Relaxed structures from a DFT study of PH2 adsorbed on Mo(110)

They can include metastable forms and reference structures, such as a clean host or a free molecule. Learned potentials proposed many of the starting structures, and made any amorphous part.

A slab (H2Mo64P), relaxed in rev-vdW-DF2 with the first 32 atoms held:
67
Lattice="10.9074 0 0 -3.6358 10.2836 0 0 0 22.5" pbc="T T F"
Mo 0 0 6
Mo 2.727 0 6
Mo 5.454 0 6
Mo 8.181 0 6
Mo -0.909 2.571 6
Mo 1.818 2.571 6
Mo 4.545 2.571 6
Mo 7.272 2.571 6
Mo -1.818 5.142 6
Mo 0.909 5.142 6
Mo 3.636 5.142 6
Mo 6.363 5.142 6
Mo -2.727 7.713 6
Mo 0 7.713 6
Mo 2.727 7.713 6
Mo 5.454 7.713 6
Mo 0.909 1.285 8.226
Mo 3.636 1.285 8.226
Mo 6.363 1.285 8.226
Mo 9.089 1.285 8.226
Mo 0 3.856 8.226
Mo 2.727 3.856 8.226
Mo 5.454 3.856 8.226
Mo 8.181 3.856 8.226
Mo -0.909 6.427 8.226
Mo 1.818 6.427 8.226
Mo 4.545 6.427 8.226
Mo 7.272 6.427 8.226
Mo -1.818 8.998 8.226
Mo 0.909 8.998 8.226
Mo 3.636 8.998 8.226
Mo 6.363 8.998 8.226
Mo 0.931 5.156 10.444
Mo 4.539 10.262 10.444
Mo 2.726 0.003 10.461
Mo 5.452 0.001 10.468
Mo 10.901 0.005 10.467
Mo -0.909 2.581 10.459
Mo 1.817 2.574 10.468
Mo 4.548 2.574 10.459
Mo 7.281 2.561 10.477
Mo -1.799 5.144 10.471
Mo 3.637 5.142 10.458
Mo 6.362 5.144 10.458
Mo -0.002 7.716 10.469
Mo 2.729 7.714 10.467
Mo 5.454 7.713 10.458
Mo 8.178 7.712 10.459
Mo 0.953 1.255 12.617
Mo 3.624 1.286 12.607
Mo 6.353 1.29 12.591
Mo 9.116 1.257 12.638
Mo 0.008 3.842 12.639
Mo 2.73 3.845 12.603
Mo 5.434 3.861 12.617
Mo 8.096 3.908 12.636
Mo -0.915 6.437 12.598
Mo 1.806 6.413 12.594
Mo 4.546 6.423 12.593
Mo 7.258 6.451 12.611
Mo -1.827 9.012 12.604
Mo 0.913 8.992 12.599
Mo 3.636 9.002 12.596
Mo 6.369 8.994 12.608
H 8.931 1.57 14.531
P 9.588 3.006 14.517
H 8.154 3.672 14.567

A slab (H2Mo64P), relaxed in rev-vdW-DF2 with the first 32 atoms held:
67
Lattice="10.9074 0 0 -3.6358 10.2836 0 0 0 22.5" pbc="T T F"
Mo 0 0 6
Mo 2.727 0 6
Mo 5.454 0 6
Mo 8.181 0 6
Mo -0.909 2.571 6
Mo 1.818 2.571 6
Mo 4.545 2.571 6
Mo 7.272 2.571 6
Mo -1.818 5.142 6
Mo 0.909 5.142 6
Mo 3.636 5.142 6
Mo 6.363 5.142 6
Mo -2.727 7.713 6
Mo 0 7.713 6
Mo 2.727 7.713 6
Mo 5.454 7.713 6
Mo 0.909 1.285 8.226
Mo 3.636 1.285 8.226
Mo 6.363 1.285 8.226
Mo 9.089 1.285 8.226
Mo 0 3.856 8.226
Mo 2.727 3.856 8.226
Mo 5.454 3.856 8.226
Mo 8.181 3.856 8.226
Mo -0.909 6.427 8.226
Mo 1.818 6.427 8.226
Mo 4.545 6.427 8.226
Mo 7.272 6.427 8.226
Mo -1.818 8.998 8.226
Mo 0.909 8.998 8.226
Mo 3.636 8.998 8.226
Mo 6.363 8.998 8.226
Mo 1.8 2.565 10.447
Mo 6.382 5.149 10.444
Mo 2.729 0 10.47
Mo 5.454 0.002 10.458
Mo 8.179 -0.001 10.462
Mo 4.531 2.575 10.476
Mo 7.268 2.574 10.461
Mo 9.995 2.572 10.457
Mo -1.815 5.14 10.457
Mo 0.912 5.138 10.461
Mo 3.65 5.137 10.476
Mo -2.724 7.717 10.465
Mo 0.001 7.713 10.463
Mo 2.727 7.71 10.457
Mo 5.452 7.712 10.469
Mo 7.269 10.28 10.465
Mo 0.891 1.288 12.593
Mo 3.641 1.262 12.588
Mo 6.366 1.267 12.607
Mo 9.086 1.281 12.597
Mo 0.005 3.853 12.604
Mo 8.174 3.858 12.604
Mo -0.906 6.432 12.596
Mo 1.817 6.442 12.607
Mo 4.539 6.448 12.588
Mo 7.286 6.423 12.593
Mo -1.822 8.999 12.606
Mo 0.915 8.993 12.602
Mo 3.63 9.001 12.602
Mo 6.367 8.995 12.605
Mo 5.512 3.826 12.659
Mo 2.666 3.882 12.66
P 4.092 3.818 14.663
H 4.145 2.728 15.582
H 4.023 4.876 15.618

A slab (H2Mo64P), relaxed in rev-vdW-DF2 with the first 32 atoms held:
67
Lattice="10.9074 0 0 -3.6358 10.2836 0 0 0 22.5" pbc="T T F"
Mo 0 0 6
Mo 2.727 0 6
Mo 5.454 0 6
Mo 8.181 0 6
Mo -0.909 2.571 6
Mo 1.818 2.571 6
Mo 4.545 2.571 6
Mo 7.272 2.571 6
Mo -1.818 5.142 6
Mo 0.909 5.142 6
Mo 3.636 5.142 6
Mo 6.363 5.142 6
Mo -2.727 7.713 6
Mo 0 7.713 6
Mo 2.727 7.713 6
Mo 5.454 7.713 6
Mo 0.909 1.285 8.226
Mo 3.636 1.285 8.226
Mo 6.363 1.285 8.226
Mo 9.089 1.285 8.226
Mo 0 3.856 8.226
Mo 2.727 3.856 8.226
Mo 5.454 3.856 8.226
Mo 8.181 3.856 8.226
Mo -0.909 6.427 8.226
Mo 1.818 6.427 8.226
Mo 4.545 6.427 8.226
Mo 7.272 6.427 8.226
Mo -1.818 8.998 8.226
Mo 0.909 8.998 8.226
Mo 3.636 8.998 8.226
Mo 6.363 8.998 8.226
Mo 2.735 0.024 10.439
Mo 6.343 5.126 10.44
Mo 0.006 -0.001 10.468
Mo -0.908 2.573 10.458
Mo 1.818 2.571 10.462
Mo 4.546 2.57 10.466
Mo 7.275 2.57 10.468
Mo 0.908 5.142 10.463
Mo 3.636 5.141 10.462
Mo 9.078 5.144 10.474
Mo -2.718 7.707 10.457
Mo -0.006 7.723 10.474
Mo 2.725 7.711 10.457
Mo 5.457 7.707 10.468
Mo 1.819 10.281 10.468
Mo 4.547 10.282 10.457
Mo 0.902 1.28 12.608
Mo 3.631 1.278 12.599
Mo 6.355 1.291 12.595
Mo 9.093 1.285 12.608
Mo 0.005 3.839 12.604
Mo 8.19 3.846 12.595
Mo 2.73 3.853 12.595
Mo 5.46 3.863 12.599
Mo 1.835 6.427 12.604
Mo 4.546 6.434 12.607
Mo 7.261 6.453 12.627
Mo -1.847 9 12.627
Mo 0.922 8.994 12.595
Mo 3.637 8.995 12.609
Mo 6.295 9.045 12.602
Mo -0.855 6.39 12.664
H 7.309 6.922 14.537
H -2.283 8.797 14.534
P -2.073 7.25 14.596
